Relaxed structures: P4/mmm MnAl(201) on P63/mmc Ti3AlC2(0001)

2 cells of MnAl(201) on 5 of Ti3AlC2(0001), with [010] along [1-100]; the film is strained by +1.2% and −4.8% in the plane and +2.0% along its normal. The learned potential PET-MAD placed the film on the substrate, for up to three pairs of terminations. DFT then relaxed up to 6 Å on each side of the interface, with the rest of the substrate held and the rest of the film rigid, and the same atoms of each slab alone.

The interface (28 Al, 20 C, 18 Mn and 30 Ti atoms), relaxed in r2SCAN+rVV10:
96
Lattice="0 5.3121 0 -7.6674 -2.6561 0 0 0 43.2" pbc="T T F"
Al -6.13 -0.002 6.92
Al -3.063 -0.002 6.92
Al -7.664 2.655 6.92
Al -4.597 2.655 6.92
Al -1.53 2.655 6.92
Ti -4.602 -0.886 9.159
Ti -6.135 1.77 9.159
Ti -3.068 1.77 9.159
Ti -0.001 1.77 9.159
Ti -1.535 4.426 9.159
C -6.135 -1.772 10.247
C -4.601 0.884 10.247
C -1.534 0.884 10.247
C -3.068 3.54 10.247
C -0.001 3.54 10.247
Ti -6.136 0 11.528
Ti -3.069 0 11.528
Ti -0.002 0 11.528
Ti -4.602 2.656 11.528
Ti -1.535 2.656 11.528
C -4.6 -0.885 12.816
C -6.134 1.771 12.816
C -3.067 1.771 12.816
C 0 1.771 12.816
C -1.534 4.427 12.816
Ti -6.134 -1.771 13.895
Ti -4.6 0.885 13.895
Ti -1.534 0.885 13.895
Ti -3.067 3.541 13.895
Ti 0 3.541 13.895
Al -6.134 0 16.175
Al -3.067 0 16.175
Al 0 0 16.175
Al -4.6 2.656 16.175
Al -1.534 2.656 16.175
Ti -6.134 -1.771 18.456
Ti -4.6 0.885 18.456
Ti -1.534 0.885 18.456
Ti -3.067 3.541 18.456
Ti 0 3.541 18.456
C -4.596 -0.882 19.53
C -6.132 1.774 19.526
C -3.064 1.773 19.533
C -0.002 1.776 19.526
C -1.535 4.43 19.53
Ti -6.123 0.004 20.801
Ti -3.068 -0.002 20.833
Ti -0.007 0.004 20.811
Ti -4.59 2.663 20.823
Ti -1.539 2.66 20.827
C -6.119 -1.764 22.062
C -4.59 0.883 22.122
C -1.535 0.886 22.133
C -3.074 3.538 22.143
C -0.017 3.554 22.091
Ti -7.606 -0.875 23.141
Ti -6.143 1.765 23.145
Ti -4.628 -0.879 23.227
Ti -3.064 1.76 23.218
Ti -1.56 4.44 23.206
Mn -6.356 0.322 25.313
Mn -6.357 3.052 25.315
Mn -3.333 0.333 25.725
Al -1.005 1.677 25.658
Mn -3.352 3.032 25.792
Al -0.865 4.331 25.824
Al -5.211 -0.967 27.242
Al -5.233 1.681 27.228
Mn -7.504 -2.294 27.778
Mn -7.504 0.347 27.779
Al -2.16 1.68 28.159
Al -2.136 4.337 28.228
Mn -4.171 3.006 29.149
Mn -4.17 0.355 29.157
Al -6.348 -0.977 29.741
Al -6.353 1.679 29.736
Mn -0.907 0.349 30.294
Mn -0.908 3 30.291
Al -3.013 -0.983 31.015
Al -3.013 1.673 31.015
Mn -5.19 0.345 31.676
Mn -5.19 3.001 31.676
Al -7.367 -0.983 32.337
Al -7.367 1.673 32.337
Mn -1.877 0.345 32.999
Mn -1.877 3.001 32.999
Al -4.054 -0.983 33.66
Al -4.054 1.673 33.66
Mn -6.231 0.345 34.321
Mn -6.231 3.001 34.321
Al -0.741 1.673 34.983
Al -0.741 4.329 34.983
Mn -2.918 0.345 35.644
Mn -2.918 3.001 35.644
Al -5.095 -0.983 36.305
Al -5.095 1.673 36.305

The strained slab of P4/mmm MnAl(201) alone (18 Al and 18 Mn atoms), relaxed in r2SCAN+rVV10:
36
Lattice="0 5.3121 0 -7.6674 -2.6561 0 0 0 25.6" pbc="T T F"
Mn -6.419 0.362 7.326
Mn -6.419 3.018 7.326
Al -1.001 1.691 7.811
Al -1.001 4.347 7.811
Mn -3.254 0.365 8.42
Mn -3.254 3.021 8.42
Al -5.337 -0.966 9.295
Al -5.337 1.69 9.295
Mn -7.522 -2.296 9.931
Mn -7.522 0.36 9.931
Al -2.036 1.687 10.456
Al -2.036 4.343 10.456
Mn -4.166 0.359 11.208
Mn -4.166 3.015 11.208
Al -6.341 -0.973 11.863
Al -6.341 1.683 11.863
Mn -0.867 0.352 12.469
Mn -0.867 3.008 12.469
Al -2.999 -0.98 13.131
Al -2.999 1.676 13.131
Mn -5.176 0.348 13.792
Mn -5.176 3.004 13.792
Al -7.353 -0.98 14.453
Al -7.353 1.676 14.453
Mn -1.863 0.348 15.114
Mn -1.863 3.004 15.114
Al -4.04 -0.98 15.776
Al -4.04 1.676 15.776
Mn -6.217 0.348 16.437
Mn -6.217 3.004 16.437
Al -0.727 1.676 17.098
Al -0.727 4.332 17.098
Mn -2.904 0.348 17.759
Mn -2.904 3.004 17.759
Al -5.081 -0.98 18.421
Al -5.081 1.676 18.421

The interface (28 Al, 20 C, 18 Mn and 30 Ti atoms), relaxed in r2SCAN+rVV10:
96
Lattice="0 5.3121 0 -7.6674 -2.6561 0 0 0 43.2" pbc="T T F"
Al -6.13 -0.002 6.885
Al -3.063 -0.002 6.885
Al -7.664 2.655 6.885
Al -4.597 2.655 6.885
Al -1.53 2.655 6.885
Ti -4.602 -0.886 9.124
Ti -6.135 1.77 9.124
Ti -3.068 1.77 9.124
Ti -0.001 1.77 9.124
Ti -1.535 4.426 9.124
C -6.135 -1.772 10.213
C -4.601 0.884 10.213
C -1.534 0.884 10.213
C -3.068 3.54 10.213
C -0.001 3.54 10.213
Ti -6.136 0 11.493
Ti -3.069 0 11.493
Ti -0.002 0 11.493
Ti -4.602 2.656 11.493
Ti -1.535 2.656 11.493
C -4.6 -0.885 12.782
C -6.134 1.771 12.782
C -3.067 1.771 12.782
C 0 1.771 12.782
C -1.534 4.427 12.782
Ti -6.134 -1.771 13.86
Ti -4.6 0.885 13.86
Ti -1.534 0.885 13.86
Ti -3.067 3.541 13.86
Ti 0 3.541 13.86
Al -6.134 0 16.14
Al -3.067 0 16.14
Al 0 0 16.14
Al -4.6 2.656 16.14
Al -1.534 2.656 16.14
Ti -6.134 -1.771 18.421
Ti -4.6 0.885 18.421
Ti -1.534 0.885 18.421
Ti -3.067 3.541 18.421
Ti 0 3.541 18.421
C -4.6 -0.881 19.489
C -6.137 1.775 19.49
C -3.061 1.775 19.495
C -0.001 1.772 19.497
C -1.53 4.427 19.495
Ti -6.151 0.009 20.771
Ti -3.054 0.005 20.776
Ti -4.593 2.655 20.763
Ti -1.526 2.661 20.795
Ti -0.005 5.308 20.797
C -4.589 0.903 22.032
C -6.163 -1.774 22.052
C -1.526 0.871 22.112
C -3.05 3.543 22.068
C -0.003 3.549 22.107
Ti -4.633 -0.887 23.038
Ti -6.084 1.78 23.145
Ti -3.056 1.777 23.15
Ti -0.006 1.782 23.185
Ti -1.54 4.42 23.203
Al -4.262 0.412 25.265
Al -4.331 3.01 25.253
Mn -6.522 -0.945 25.631
Mn -6.745 1.697 25.705
Al -1.348 3.004 25.806
Al -1.3 0.391 25.936
Mn -3.231 -0.956 27.172
Mn -3.22 1.714 27.162
Al -5.478 0.386 27.669
Al -5.484 3.022 27.676
Mn -0.08 1.707 28.095
Mn -0.087 4.36 28.173
Al -2.136 0.381 29.04
Al -2.134 3.026 29.043
Mn -4.327 -0.956 29.663
Mn -4.337 1.701 29.655
Al -6.532 0.37 30.219
Al -6.531 3.029 30.219
Mn -0.974 1.696 30.919
Mn -0.974 4.352 30.919
Al -3.151 0.368 31.581
Al -3.151 3.024 31.581
Mn -5.329 -0.96 32.242
Mn -5.329 1.696 32.242
Al -7.506 -2.288 32.903
Al -7.506 0.368 32.903
Mn -2.015 1.696 33.565
Mn -2.015 4.352 33.565
Al -4.192 0.368 34.226
Al -4.192 3.024 34.226
Mn -6.369 -0.96 34.887
Mn -6.369 1.696 34.887
Al -0.879 0.368 35.548
Al -0.879 3.024 35.548
Mn -3.056 -0.96 36.21
Mn -3.056 1.696 36.21

The strained slab of P4/mmm MnAl(201) alone (18 Al and 18 Mn atoms), relaxed in r2SCAN+rVV10:
36
Lattice="0 5.3121 0 -7.6674 -2.6561 0 0 0 25.6" pbc="T T F"
Al -4.375 0.462 7.316
Al -4.375 3.118 7.316
Mn -6.612 -0.868 7.87
Mn -6.612 1.788 7.87
Al -1.195 0.46 8.455
Al -1.195 3.116 8.455
Mn -3.289 -0.867 9.222
Mn -3.289 1.789 9.222
Al -5.444 0.456 9.884
Al -5.444 3.112 9.884
Mn -7.649 -0.871 10.532
Mn -7.649 1.785 10.532
Al -2.156 0.454 11.165
Al -2.156 3.111 11.165
Mn -4.313 -0.875 11.864
Mn -4.313 1.781 11.864
Al -6.475 -2.205 12.483
Al -6.475 0.451 12.483
Mn -0.967 1.774 13.131
Mn -0.967 4.43 13.131
Al -3.144 0.446 13.792
Al -3.144 3.102 13.792
Mn -5.321 -0.882 14.453
Mn -5.321 1.774 14.453
Al -7.498 -2.21 15.114
Al -7.498 0.446 15.114
Mn -2.008 1.774 15.776
Mn -2.008 4.43 15.776
Al -4.185 0.446 16.437
Al -4.185 3.102 16.437
Mn -6.362 -0.882 17.098
Mn -6.362 1.774 17.098
Al -0.872 0.446 17.759
Al -0.872 3.102 17.759
Mn -3.049 -0.882 18.421
Mn -3.049 1.774 18.421
